Relaxed point defects in YLiTe2 (R-3m)

Each is one defect in a periodic cell, named by the atoms that it adds and removes. Nearby atoms may have rearranged, and its site needn't be the most stable one. Unless it was free, the lattice is the bulk crystal's, which may come from another functional.

One interstitial H atom (HLi12Te24Y12, charge +1), loosely relaxed in r2SCAN+rVV10:
49
Lattice="-8.6513 2.4974 -7.0227 -2.1628 -8.7409 -7.0227 -10.8141 1.2487 7.0227" pbc="T T T"
Li -10.75 -3.498 -10.625
H -11.632 -5.832 -10.236
Te -10.822 -6.267 -8.756
Te -6.485 -6.262 -8.782
Te -12.966 -2.542 -8.806
Te -8.651 -2.487 -8.81
Y -17.319 -5.012 -7.018
Y -4.305 -5.005 -7.009
Y -8.557 -4.913 -6.979
Y -10.821 -1.26 -7.003
Y -6.479 -1.242 -7.005
Y -8.65 2.463 -7.021
Y -13.046 -4.976 -6.925
Te -8.72 -7.473 -5.302
Te -4.307 -7.528 -5.175
Te -19.484 -3.779 -5.192
Te -10.802 -3.767 -5.228
Te -15.187 -3.745 -5.196
Te -6.448 -3.742 -5.194
Te -13.028 -0.037 -5.237
Te -8.653 -0.01 -5.195
Li -11.017 1.021 -3.595
Li -6.367 1.156 -3.581
Li -15.138 -6.268 -3.492
Li -10.832 -6.263 -3.503
Li -6.504 -6.256 -3.475
Li -17.321 -2.53 -3.465
Li -13.012 -2.529 -3.488
Li -8.66 -2.513 -3.494
Li -4.294 -2.498 -3.466
Li -15.158 1.224 -3.484
Te -12.99 -5.026 -1.785
Te -8.676 -5.03 -1.804
Te -15.15 -1.269 -1.783
Te -10.833 -1.296 -1.806
Te -6.499 -1.267 -1.786
Te -2.181 -1.263 -1.771
Te -17.304 2.479 -1.797
Te -12.966 2.501 -1.801
Y -10.83 -3.797 0.008
Y -6.509 -3.785 -0.033
Y -8.696 -0.148 0.036
Y -12.979 0.002 -0.026
Y -4.348 -0.022 0.019
Te -8.662 -2.564 1.811
Te -12.967 -2.471 1.783
Te -15.115 1.236 1.797
Te -10.814 1.22 1.791
Li -10.817 -1.234 3.53
